Relaxed structures from a DFT study of Te on Nb's site at the coherent twin boundary on (112) in Nb (Im-3m)

They can include metastable forms and reference structures, such as a clean host or a free molecule. Learned potentials proposed many of the starting structures, and made any amorphous part.

A guest at one site (Nb155Te), relaxed in r2SCAN with the slip held:
156
Lattice="0 -9.3442 0 8.5832 4.6721 0 0 0 35.1298" pbc="T T T"
Nb 0.504 -7.008 0.645
Nb 3.359 -7.008 0.649
Nb 0.514 -2.336 0.648
Nb 3.37 -2.336 0.646
Nb 6.223 2.336 0.649
Nb 6.225 -2.336 0.654
Nb 2.41 -4.673 1.988
Nb 5.271 -4.681 1.997
Nb 8.137 -4.679 1.988
Nb 2.41 0.001 1.988
Nb 5.271 0.009 1.997
Nb 8.137 0.007 1.988
Nb 1.438 -7.008 3.349
Nb 1.456 -2.336 3.337
Nb 4.331 -2.336 3.338
Nb 7.162 -2.336 3.308
Nb 4.303 2.336 3.343
Nb 7.16 2.336 3.345
Nb 0.478 -4.662 4.683
Nb 3.349 -4.682 4.702
Nb 6.204 -4.68 4.706
Nb 0.478 -0.01 4.683
Nb 3.349 0.01 4.702
Nb 6.204 0.008 4.706
Nb 2.413 -2.336 5.986
Nb 5.241 -2.336 6.041
Nb 8.062 -2.336 6.001
Nb 8.096 2.336 6.024
Nb 2.373 -7.008 6.053
Nb 5.214 2.336 6.064
Nb 1.443 -4.635 7.332
Nb 1.443 -0.037 7.332
Nb 4.287 -4.67 7.391
Nb 7.136 -4.694 7.367
Nb 4.287 -0.003 7.391
Nb 7.136 0.022 7.367
Te 0.538 -7.008 8.692
Nb 0.613 -2.336 8.739
Nb 3.47 -7.008 8.791
Nb 3.382 -2.336 8.753
Nb 6.234 -2.336 8.758
Nb 6.371 2.336 8.774
Nb 2.061 -4.712 10.112
Nb 4.894 -4.67 10.132
Nb 7.73 -4.652 10.13
Nb 2.061 0.04 10.112
Nb 4.894 -0.002 10.132
Nb 7.73 -0.02 10.13
Nb 0.027 -7.008 11.523
Nb 0.019 -2.336 11.491
Nb 2.882 -2.336 11.525
Nb 5.723 -2.336 11.52
Nb 5.768 2.336 11.503
Nb 2.947 -7.008 11.58
Nb 0.959 -4.693 12.833
Nb 3.823 -4.663 12.844
Nb 6.695 -4.664 12.827
Nb 0.959 0.021 12.833
Nb 3.823 -0.009 12.844
Nb 6.695 -0.008 12.827
Nb 1.934 -7.008 14.197
Nb 1.915 -2.336 14.179
Nb 4.779 -2.336 14.188
Nb 7.644 -2.336 14.226
Nb 4.813 2.336 14.189
Nb 7.664 2.336 14.17
Nb 0.028 -4.674 15.533
Nb 2.886 -4.674 15.539
Nb 5.75 -4.672 15.535
Nb 0.028 0.002 15.533
Nb 2.886 0.002 15.539
Nb 5.75 0 15.535
Nb 0.99 -7.008 16.89
Nb 3.849 -7.008 16.894
Nb 0.97 -2.336 16.883
Nb 3.83 -2.336 16.887
Nb 6.697 -2.336 16.883
Nb 6.696 2.336 16.88
Nb 1.925 -4.671 18.234
Nb 4.784 -4.672 18.239
Nb 7.644 -4.674 18.231
Nb 1.925 -0.001 18.234
Nb 4.784 0 18.239
Nb 7.644 0.001 18.231
Nb 0.011 -7.008 19.577
Nb 2.868 -7.008 19.578
Nb 0.001 -2.336 19.573
Nb 2.868 -2.336 19.572
Nb 5.735 -2.336 19.572
Nb 5.727 2.336 19.583
Nb 0.961 -4.67 20.928
Nb 3.824 -4.67 20.931
Nb 6.685 -4.671 20.928
Nb 0.961 -0.002 20.928
Nb 3.824 -0.002 20.931
Nb 6.685 -0.001 20.928
Nb 1.922 -7.008 22.284
Nb 1.92 -2.336 22.279
Nb 4.784 -2.336 22.281
Nb 7.645 -2.336 22.28
Nb 4.781 2.336 22.284
Nb 7.64 2.336 22.282
Nb 0.036 -4.671 23.622
Nb 2.896 -4.67 23.622
Nb 5.758 -4.671 23.623
Nb 0.036 -0.001 23.622
Nb 2.896 -0.002 23.622
Nb 5.758 -0.001 23.623
Nb 0.984 -7.008 24.942
Nb 3.844 -7.008 24.943
Nb 0.982 -2.336 24.941
Nb 3.843 -2.336 24.943
Nb 6.704 -2.336 24.945
Nb 6.704 2.336 24.945
Nb 1.827 -4.672 26.325
Nb 4.689 -4.671 26.325
Nb 7.55 -4.672 26.324
Nb 1.827 0 26.325
Nb 4.689 -0.001 26.325
Nb 7.55 0 26.324
Nb 0.407 -7.008 27.684
Nb 3.27 -7.008 27.684
Nb 0.408 -2.336 27.686
Nb 3.268 -2.336 27.687
Nb 6.128 -2.336 27.687
Nb 6.131 2.336 27.688
Nb 2.427 -4.672 29.064
Nb 5.289 -4.672 29.065
Nb 8.15 -4.671 29.064
Nb 2.427 0 29.064
Nb 5.289 -0.001 29.065
Nb 8.15 -0.001 29.064
Nb 1.484 -7.008 30.384
Nb 1.484 -2.336 30.388
Nb 4.345 -2.336 30.388
Nb 7.206 -2.336 30.389
Nb 4.347 2.336 30.386
Nb 7.207 2.336 30.387
Nb 0.509 -4.673 31.729
Nb 3.371 -4.672 31.73
Nb 6.231 -4.673 31.73
Nb 0.509 0.001 31.729
Nb 3.371 0 31.73
Nb 6.231 0.001 31.73
Nb 2.41 -7.008 33.078
Nb 2.415 -2.336 33.08
Nb 5.274 -2.336 33.082
Nb 8.132 -2.336 33.082
Nb 5.273 2.336 33.079
Nb 8.134 2.336 33.082
Nb 1.458 -4.671 34.43
Nb 4.317 -4.676 34.432
Nb 7.179 -4.676 34.435
Nb 1.458 -0.001 34.43
Nb 4.317 0.004 34.432
Nb 7.179 0.004 34.435

A guest at one site (Nb155Te), relaxed in r2SCAN with the slip held:
156
Lattice="0 -9.3442 0 8.5832 4.6721 0 0 0 35.1298" pbc="T T T"
Nb 0.485 -7.001 0.638
Nb 3.342 -7.011 0.635
Nb 0.485 -2.343 0.638
Nb 3.342 -2.334 0.635
Nb 6.198 -2.323 0.652
Nb 6.198 2.323 0.652
Nb 8.107 -4.672 1.947
Nb 2.402 -4.672 1.972
Nb 5.267 -4.672 1.972
Nb 2.411 0 1.997
Nb 5.268 0 1.998
Nb 8.111 0 1.997
Nb 1.445 -6.996 3.327
Nb 1.445 -2.348 3.327
Nb 4.315 -2.335 3.347
Nb 4.315 2.335 3.347
Nb 7.172 -2.329 3.365
Nb 7.172 2.329 3.365
Nb 0.462 0 4.572
Nb 0.499 -4.672 4.704
Nb 3.404 -4.672 4.651
Nb 6.235 -4.672 4.703
Nb 3.346 0 4.721
Nb 6.206 0 4.721
Nb 2.436 -6.929 6
Nb 2.436 -2.415 6
Nb 5.285 -2.353 6.066
Nb 8.142 -2.348 6.058
Nb 8.142 2.348 6.058
Nb 5.285 2.353 6.066
Te 1.484 0 7.237
Nb 1.467 -4.672 7.376
Nb 4.305 -4.672 7.388
Nb 7.172 -4.672 7.443
Nb 4.389 0 7.374
Nb 7.232 0 7.387
Nb 0.621 -7.006 8.794
Nb 3.5 -6.978 8.769
Nb 3.5 -2.366 8.769
Nb 0.621 -2.338 8.794
Nb 6.338 -2.349 8.787
Nb 6.338 2.349 8.787
Nb 1.999 -4.672 10.125
Nb 1.926 0 10.135
Nb 4.871 0 10.101
Nb 7.734 0 10.135
Nb 4.828 -4.672 10.181
Nb 7.599 -4.672 10.283
Nb 2.815 -7.052 11.495
Nb 2.815 -2.292 11.495
Nb 5.681 -2.326 11.53
Nb 8.561 -2.335 11.505
Nb 5.681 2.326 11.53
Nb 8.561 2.335 11.505
Nb 0.93 -4.672 12.839
Nb 3.772 -4.672 12.85
Nb 3.803 0 12.822
Nb 6.656 0 12.846
Nb 6.632 -4.672 12.883
Nb 0.939 0 12.852
Nb 1.923 -7.013 14.182
Nb 1.923 -2.331 14.182
Nb 4.77 -2.321 14.189
Nb 7.643 -2.324 14.191
Nb 4.77 2.321 14.189
Nb 7.643 2.324 14.191
Nb 0.022 -4.672 15.541
Nb 2.882 -4.672 15.52
Nb 5.747 -4.672 15.525
Nb 0.028 0 15.538
Nb 2.883 0 15.535
Nb 5.742 0 15.544
Nb 0.988 -7.007 16.888
Nb 3.849 -7.008 16.884
Nb 0.988 -2.337 16.888
Nb 3.849 -2.336 16.884
Nb 6.711 -2.337 16.891
Nb 6.711 2.337 16.891
Nb 1.941 -4.672 18.223
Nb 4.805 -4.672 18.226
Nb 7.667 -4.672 18.232
Nb 1.94 0 18.235
Nb 4.801 0 18.233
Nb 7.662 0 18.234
Nb 0.036 -7.007 19.575
Nb 2.896 -7.005 19.57
Nb 0.036 -2.337 19.575
Nb 2.896 -2.339 19.57
Nb 5.757 -2.337 19.571
Nb 5.757 2.337 19.571
Nb 0.994 -4.672 20.926
Nb 3.855 -4.672 20.921
Nb 6.716 -4.672 20.922
Nb 0.997 0 20.928
Nb 3.857 0 20.925
Nb 6.717 0 20.926
Nb 1.952 -7.008 22.277
Nb 1.952 -2.336 22.277
Nb 4.812 -2.337 22.276
Nb 7.673 -2.336 22.278
Nb 4.812 2.337 22.276
Nb 7.673 2.336 22.278
Nb 0.066 -4.672 23.619
Nb 2.926 -4.672 23.617
Nb 5.788 -4.672 23.618
Nb 0.066 0 23.619
Nb 2.926 0 23.618
Nb 5.787 0 23.619
Nb 1.007 -7.008 24.942
Nb 3.869 -7.008 24.941
Nb 1.007 -2.336 24.942
Nb 3.869 -2.337 24.941
Nb 6.73 -2.337 24.942
Nb 6.73 2.337 24.942
Nb 1.844 -4.672 26.319
Nb 4.706 -4.672 26.319
Nb 7.568 -4.672 26.319
Nb 1.844 0 26.32
Nb 4.706 0 26.318
Nb 7.566 0 26.319
Nb 0.394 -7.009 27.68
Nb 3.254 -7.008 27.679
Nb 0.394 -2.335 27.68
Nb 3.254 -2.336 27.679
Nb 6.116 -2.337 27.68
Nb 6.116 2.337 27.68
Nb 2.407 -4.672 29.064
Nb 5.267 -4.672 29.067
Nb 8.128 -4.672 29.066
Nb 2.409 0 29.06
Nb 5.271 0 29.06
Nb 8.131 0 29.062
Nb 1.458 -7.009 30.381
Nb 1.458 -2.336 30.381
Nb 4.32 -2.336 30.383
Nb 7.18 -2.336 30.384
Nb 4.32 2.336 30.383
Nb 7.18 2.336 30.384
Nb 0.479 -4.672 31.728
Nb 3.343 -4.672 31.724
Nb 6.204 -4.672 31.725
Nb 0.48 0 31.726
Nb 3.342 0 31.717
Nb 6.201 0 31.721
Nb 2.386 -7.009 33.068
Nb 2.386 -2.335 33.068
Nb 5.246 -2.334 33.074
Nb 8.108 -2.335 33.079
Nb 5.246 2.334 33.074
Nb 8.108 2.335 33.079
Nb 1.432 -4.672 34.429
Nb 4.294 -4.672 34.426
Nb 7.155 -4.672 34.444
Nb 1.439 0 34.425
Nb 4.29 0 34.432
Nb 7.149 0 34.429

A guest at one site (Nb155Te), relaxed in r2SCAN with the slip held:
156
Lattice="0 -9.3442 0 8.5832 4.6721 0 0 0 35.1298" pbc="T T T"
Nb 0.489 -7.008 0.609
Nb 0.496 -2.336 0.65
Nb 3.356 -2.336 0.646
Nb 6.223 -2.336 0.636
Nb 6.226 2.336 0.642
Nb 3.363 -7.008 0.656
Nb 2.399 -4.672 1.99
Nb 5.268 -4.67 2
Nb 8.138 -4.666 2.002
Nb 2.399 0 1.99
Nb 5.268 -0.002 2
Nb 8.138 -0.006 2.002
Nb 1.434 -7.008 3.307
Nb 4.34 -2.336 3.303
Nb 7.159 2.336 3.343
Nb 1.444 -2.336 3.351
Nb 7.181 -2.336 3.352
Nb 4.31 2.336 3.352
Nb 0.497 -4.679 4.704
Nb 6.237 -4.666 4.706
Nb 3.377 -4.632 4.671
Nb 0.497 0.007 4.704
Nb 3.377 -0.04 4.671
Nb 6.237 -0.006 4.706
Nb 2.371 -2.336 6.049
Nb 5.19 -2.336 6.045
Nb 5.305 2.336 6.034
Nb 8.148 2.336 6.039
Te 2.405 -7.008 6.08
Nb 8.064 -2.336 6.075
Nb 4.273 -4.683 7.373
Nb 7.141 -4.668 7.373
Nb 1.412 -4.619 7.404
Nb 1.412 -0.053 7.404
Nb 4.273 0.011 7.373
Nb 7.141 -0.004 7.373
Nb 0.583 -7.008 8.748
Nb 3.535 -7.008 8.821
Nb 0.553 -2.336 8.813
Nb 3.455 -2.336 8.764
Nb 6.315 -2.336 8.763
Nb 6.323 2.336 8.757
Nb 2.019 -4.671 10.138
Nb 4.889 -4.67 10.125
Nb 7.757 -4.66 10.127
Nb 2.019 -0.001 10.138
Nb 4.889 -0.002 10.125
Nb 7.757 -0.012 10.127
Nb 2.876 -7.008 11.517
Nb 2.857 -2.336 11.511
Nb 5.723 -2.336 11.51
Nb 8.582 -2.336 11.512
Nb 5.723 2.336 11.513
Nb 8.581 2.336 11.538
Nb 0.949 -4.675 12.842
Nb 3.816 -4.672 12.835
Nb 6.673 -4.666 12.837
Nb 0.949 0.003 12.842
Nb 3.816 0 12.835
Nb 6.673 -0.006 12.837
Nb 1.94 -7.008 14.175
Nb 1.93 -2.336 14.179
Nb 4.79 -2.336 14.172
Nb 7.65 -2.336 14.172
Nb 4.796 2.336 14.18
Nb 7.648 2.336 14.18
Nb 0.024 -4.676 15.532
Nb 2.886 -4.673 15.533
Nb 5.746 -4.669 15.53
Nb 0.024 0.004 15.532
Nb 2.886 0.001 15.533
Nb 5.746 -0.003 15.53
Nb 0.981 -7.008 16.884
Nb 3.841 -7.008 16.886
Nb 0.982 -2.336 16.884
Nb 3.84 -2.336 16.882
Nb 6.701 -2.336 16.885
Nb 6.703 2.336 16.883
Nb 1.928 -4.672 18.228
Nb 4.79 -4.671 18.227
Nb 7.651 -4.671 18.227
Nb 1.928 0 18.228
Nb 4.79 -0.001 18.227
Nb 7.651 -0.001 18.227
Nb 0.015 -7.008 19.571
Nb 2.876 -7.008 19.572
Nb 0.015 -2.336 19.57
Nb 2.876 -2.336 19.574
Nb 5.738 -2.336 19.571
Nb 5.737 2.336 19.571
Nb 0.972 -4.672 20.924
Nb 3.833 -4.672 20.925
Nb 6.694 -4.672 20.924
Nb 0.972 0 20.924
Nb 3.833 0 20.925
Nb 6.694 0 20.924
Nb 1.93 -7.008 22.277
Nb 1.93 -2.336 22.276
Nb 4.792 -2.336 22.276
Nb 7.654 -2.336 22.276
Nb 4.79 2.336 22.277
Nb 7.652 2.336 22.276
Nb 0.043 -4.672 23.618
Nb 2.904 -4.671 23.619
Nb 5.766 -4.672 23.619
Nb 0.043 0 23.618
Nb 2.904 -0.001 23.619
Nb 5.766 0 23.619
Nb 0.987 -7.008 24.941
Nb 3.848 -7.008 24.941
Nb 0.988 -2.336 24.941
Nb 3.849 -2.336 24.942
Nb 6.709 -2.336 24.94
Nb 6.71 2.336 24.941
Nb 1.833 -4.673 26.32
Nb 4.694 -4.671 26.322
Nb 7.555 -4.672 26.321
Nb 1.833 0.001 26.32
Nb 4.694 -0.001 26.322
Nb 7.555 0 26.321
Nb 0.403 -7.008 27.684
Nb 3.264 -7.008 27.678
Nb 0.405 -2.336 27.681
Nb 3.264 -2.336 27.684
Nb 6.126 -2.336 27.683
Nb 6.126 2.336 27.681
Nb 2.42 -4.672 29.061
Nb 5.282 -4.672 29.064
Nb 8.143 -4.673 29.062
Nb 2.42 0 29.061
Nb 5.282 0 29.064
Nb 8.143 0.001 29.062
Nb 1.474 -7.008 30.384
Nb 1.474 -2.336 30.386
Nb 4.338 -2.336 30.387
Nb 7.201 -2.336 30.384
Nb 4.333 2.336 30.383
Nb 7.195 2.336 30.383
Nb 0.502 -4.671 31.726
Nb 3.362 -4.672 31.725
Nb 6.222 -4.675 31.724
Nb 0.502 -0.001 31.726
Nb 3.362 0 31.725
Nb 6.222 0.002 31.724
Nb 2.409 -7.008 33.083
Nb 2.409 -2.336 33.08
Nb 5.266 -2.336 33.075
Nb 8.124 -2.336 33.088
Nb 5.267 2.336 33.082
Nb 8.125 2.336 33.076
Nb 1.45 -4.669 34.431
Nb 4.306 -4.674 34.431
Nb 7.168 -4.678 34.437
Nb 1.45 -0.003 34.431
Nb 4.306 0.002 34.431
Nb 7.168 0.006 34.437

A guest at one site (Nb155Te), relaxed in r2SCAN with the slip held:
156
Lattice="0 -9.3442 0 8.5832 4.6721 0 0 0 35.1298" pbc="T T T"
Nb 3.382 -6.961 0.621
Nb 3.382 -2.383 0.621
Nb 0.502 -7.014 0.658
Nb 0.502 -2.33 0.658
Nb 6.239 -2.34 0.662
Nb 6.239 2.34 0.662
Nb 2.411 -4.672 2.003
Nb 5.23 -4.672 2.007
Nb 8.068 -4.672 2.008
Te 2.414 0 2.003
Nb 5.337 0 1.999
Nb 8.177 0 2.006
Nb 1.43 -6.963 3.39
Nb 1.43 -2.381 3.39
Nb 4.304 -2.323 3.357
Nb 7.157 -2.333 3.359
Nb 4.304 2.323 3.357
Nb 7.157 2.333 3.359
Nb 3.361 -4.672 4.708
Nb 6.23 -4.672 4.72
Nb 0.495 0 4.706
Nb 6.213 0 4.722
Nb 0.467 -4.672 4.755
Nb 3.368 0 4.774
Nb 2.387 -7.005 6.065
Nb 2.387 -2.339 6.065
Nb 5.239 -2.336 6.052
Nb 8.109 -2.336 6.059
Nb 5.239 2.336 6.052
Nb 8.109 2.336 6.059
Nb 1.435 -4.672 7.391
Nb 4.299 -4.672 7.379
Nb 7.153 -4.672 7.388
Nb 1.432 0 7.376
Nb 4.299 0 7.42
Nb 7.15 0 7.397
Nb 0.595 -7.009 8.772
Nb 3.452 -7.004 8.769
Nb 0.595 -2.335 8.772
Nb 3.452 -2.341 8.769
Nb 6.317 -2.341 8.763
Nb 6.317 2.341 8.763
Nb 2.02 -4.672 10.13
Nb 4.887 -4.672 10.126
Nb 7.749 -4.672 10.128
Nb 2.027 0 10.129
Nb 4.892 0 10.127
Nb 7.75 0 10.131
Nb 0.007 -7.01 11.51
Nb 2.868 -7.008 11.511
Nb 0.007 -2.334 11.51
Nb 2.868 -2.336 11.511
Nb 5.729 -2.34 11.511
Nb 5.729 2.34 11.511
Nb 0.95 -4.672 12.832
Nb 3.813 -4.672 12.831
Nb 6.673 -4.672 12.832
Nb 0.953 0 12.831
Nb 3.815 0 12.833
Nb 6.672 0 12.83
Nb 1.927 -7.008 14.174
Nb 1.927 -2.336 14.174
Nb 4.788 -2.337 14.174
Nb 7.648 -2.337 14.174
Nb 4.788 2.337 14.174
Nb 7.648 2.337 14.174
Nb 0.024 -4.672 15.527
Nb 2.884 -4.672 15.526
Nb 5.746 -4.672 15.527
Nb 0.024 0 15.526
Nb 2.885 0 15.526
Nb 5.745 0 15.525
Nb 0.98 -7.008 16.878
Nb 3.841 -7.008 16.878
Nb 0.98 -2.336 16.878
Nb 3.841 -2.336 16.878
Nb 6.702 -2.336 16.878
Nb 6.702 2.336 16.878
Nb 1.929 -4.672 18.222
Nb 4.79 -4.672 18.222
Nb 7.65 -4.672 18.223
Nb 1.928 0 18.223
Nb 4.789 0 18.223
Nb 7.65 0 18.222
Nb 0.015 -7.008 19.566
Nb 2.876 -7.008 19.566
Nb 0.015 -2.336 19.566
Nb 2.876 -2.336 19.566
Nb 5.737 -2.336 19.567
Nb 5.737 2.336 19.567
Nb 0.973 -4.672 20.918
Nb 3.833 -4.672 20.919
Nb 6.694 -4.672 20.919
Nb 0.972 0 20.919
Nb 3.834 0 20.919
Nb 6.695 0 20.918
Nb 1.93 -7.008 22.271
Nb 1.93 -2.336 22.271
Nb 4.791 -2.336 22.272
Nb 7.652 -2.336 22.271
Nb 4.791 2.336 22.272
Nb 7.652 2.336 22.271
Nb 0.044 -4.672 23.613
Nb 2.906 -4.672 23.614
Nb 5.766 -4.672 23.614
Nb 0.044 0 23.615
Nb 2.905 0 23.611
Nb 5.767 0 23.613
Nb 0.988 -7.008 24.935
Nb 3.849 -7.009 24.935
Nb 0.988 -2.337 24.935
Nb 3.849 -2.335 24.935
Nb 6.711 -2.337 24.936
Nb 6.711 2.337 24.936
Nb 1.831 -4.672 26.316
Nb 4.693 -4.672 26.317
Nb 7.557 -4.672 26.319
Nb 1.832 0 26.312
Nb 4.693 0 26.315
Nb 7.553 0 26.313
Nb 0.402 -7.006 27.677
Nb 3.262 -7.01 27.676
Nb 0.402 -2.339 27.677
Nb 3.262 -2.334 27.676
Nb 6.123 -2.333 27.676
Nb 6.123 2.333 27.676
Nb 2.424 -4.672 29.057
Nb 5.283 -4.672 29.054
Nb 8.139 -4.672 29.067
Nb 2.423 0 29.059
Nb 5.283 0 29.064
Nb 8.145 0 29.057
Nb 1.477 -7.006 30.379
Nb 1.477 -2.338 30.379
Nb 4.336 -2.333 30.38
Nb 7.196 -2.33 30.385
Nb 4.336 2.333 30.38
Nb 7.196 2.33 30.385
Nb 0.498 -4.672 31.727
Nb 3.361 -4.672 31.72
Nb 6.225 -4.672 31.717
Nb 0.488 0 31.69
Nb 3.363 0 31.734
Nb 6.228 0 31.722
Nb 2.398 -7.006 33.074
Nb 2.398 -2.338 33.074
Nb 5.264 -2.336 33.088
Nb 8.133 -2.339 33.09
Nb 5.264 2.336 33.088
Nb 8.133 2.339 33.09
Nb 1.445 -4.672 34.443
Nb 4.339 -4.672 34.393
Nb 7.174 -4.672 34.436
Nb 1.434 0 34.378
Nb 4.309 0 34.445
Nb 7.155 0 34.435

A guest at one site (Nb155Te), relaxed in r2SCAN with the slip held:
156
Lattice="0 -9.3442 0 8.5832 4.6721 0 0 0 35.1298" pbc="T T T"
Te 0.498 -7.008 0.657
Nb 3.423 -7.008 0.653
Nb 0.498 -2.336 0.657
Nb 3.316 -2.336 0.66
Nb 6.156 -2.336 0.661
Nb 6.263 2.336 0.653
Nb 2.403 -4.68 2.001
Nb 5.252 -4.676 2.002
Nb 8.11 -4.72 2.037
Nb 2.403 0.008 2.001
Nb 5.252 0.004 2.002
Nb 8.11 0.048 2.037
Nb 7.183 -2.336 3.348
Nb 1.47 -7.008 3.417
Nb 1.46 -2.336 3.357
Nb 4.331 -2.336 3.368
Nb 4.313 2.336 3.365
Nb 7.151 2.336 3.405
Nb 0.505 -4.671 4.724
Nb 3.355 -4.674 4.708
Nb 6.226 -4.674 4.711
Nb 0.505 -0.001 4.724
Nb 3.355 0.002 4.708
Nb 6.226 0.001 4.711
Nb 2.393 -7.008 6.095
Nb 2.387 -2.336 6.06
Nb 5.239 -2.336 6.063
Nb 8.1 -2.336 6.056
Nb 5.242 2.336 6.068
Nb 8.11 2.336 6.07
Nb 1.439 -4.67 7.389
Nb 4.303 -4.666 7.381
Nb 7.163 -4.672 7.387
Nb 1.439 -0.002 7.389
Nb 4.303 -0.006 7.381
Nb 7.163 0 7.387
Nb 0.589 -7.008 8.767
Nb 3.455 -7.008 8.757
Nb 0.595 -2.336 8.769
Nb 3.456 -2.336 8.767
Nb 6.316 -2.336 8.758
Nb 6.316 2.336 8.77
Nb 2.026 -4.672 10.131
Nb 4.888 -4.67 10.128
Nb 7.747 -4.671 10.131
Nb 2.026 0 10.131
Nb 4.888 -0.002 10.128
Nb 7.747 -0.001 10.131
Nb 0.01 -7.008 11.509
Nb 2.871 -7.008 11.509
Nb 0.006 -2.336 11.51
Nb 2.869 -2.336 11.509
Nb 5.729 -2.336 11.509
Nb 5.729 2.336 11.509
Nb 0.951 -4.672 12.832
Nb 3.812 -4.672 12.832
Nb 6.672 -4.671 12.831
Nb 0.951 0 12.832
Nb 3.812 0 12.832
Nb 6.672 -0.001 12.831
Nb 1.927 -7.008 14.174
Nb 1.927 -2.336 14.174
Nb 4.787 -2.336 14.174
Nb 7.649 -2.336 14.174
Nb 4.788 2.336 14.174
Nb 7.649 2.336 14.174
Nb 0.023 -4.672 15.525
Nb 2.885 -4.672 15.526
Nb 5.745 -4.672 15.525
Nb 0.023 0 15.525
Nb 2.885 0 15.526
Nb 5.745 0 15.525
Nb 0.981 -7.008 16.878
Nb 3.842 -7.008 16.878
Nb 0.98 -2.336 16.877
Nb 3.842 -2.336 16.878
Nb 6.703 -2.336 16.878
Nb 6.703 2.336 16.878
Nb 1.928 -4.672 18.222
Nb 4.79 -4.672 18.222
Nb 7.651 -4.672 18.222
Nb 1.928 0 18.222
Nb 4.79 0 18.222
Nb 7.651 0 18.222
Nb 0.015 -7.008 19.566
Nb 2.876 -7.008 19.566
Nb 0.016 -2.336 19.566
Nb 2.876 -2.336 19.566
Nb 5.737 -2.336 19.565
Nb 5.737 2.336 19.566
Nb 0.972 -4.672 20.918
Nb 3.834 -4.672 20.919
Nb 6.694 -4.672 20.918
Nb 0.972 0 20.918
Nb 3.834 0 20.919
Nb 6.694 0 20.918
Nb 1.93 -7.008 22.27
Nb 1.93 -2.336 22.27
Nb 4.791 -2.336 22.27
Nb 7.652 -2.336 22.27
Nb 4.792 2.336 22.27
Nb 7.652 2.336 22.27
Nb 0.045 -4.672 23.612
Nb 2.907 -4.673 23.612
Nb 5.767 -4.672 23.612
Nb 0.045 0 23.612
Nb 2.907 0.001 23.612
Nb 5.767 0 23.612
Nb 0.986 -7.008 24.935
Nb 3.85 -7.008 24.935
Nb 0.99 -2.336 24.934
Nb 3.85 -2.336 24.934
Nb 6.708 -2.336 24.935
Nb 6.71 2.336 24.934
Nb 1.832 -4.673 26.313
Nb 4.691 -4.674 26.316
Nb 7.554 -4.672 26.312
Nb 1.832 0.001 26.313
Nb 4.691 0.002 26.316
Nb 7.554 0 26.312
Nb 0.406 -7.008 27.677
Nb 3.263 -7.008 27.685
Nb 0.401 -2.336 27.675
Nb 3.263 -2.336 27.674
Nb 6.124 -2.336 27.687
Nb 6.123 2.336 27.677
Nb 2.416 -4.672 29.056
Nb 5.276 -4.678 29.062
Nb 8.14 -4.674 29.054
Nb 2.416 0 29.056
Nb 5.276 0.006 29.062
Nb 8.14 0.002 29.054
Nb 7.186 -2.336 30.349
Nb 1.479 -7.008 30.388
Nb 1.47 -2.336 30.373
Nb 4.337 -2.336 30.375
Nb 4.34 2.336 30.381
Nb 7.192 2.336 30.383
Nb 0.491 -4.671 31.72
Nb 3.354 -4.671 31.733
Nb 6.224 -4.67 31.736
Nb 0.491 -0.001 31.72
Nb 3.354 -0.001 31.733
Nb 6.224 -0.002 31.736
Nb 2.428 -2.336 33.038
Nb 8.109 -2.336 33.026
Nb 2.396 -7.008 33.096
Nb 5.266 -2.336 33.079
Nb 5.249 2.336 33.076
Nb 8.119 2.336 33.086
Nb 4.327 -4.668 34.442
Nb 7.176 -4.664 34.443
Nb 1.469 -4.624 34.406
Nb 1.469 -0.048 34.406
Nb 4.327 -0.004 34.442
Nb 7.176 -0.008 34.443
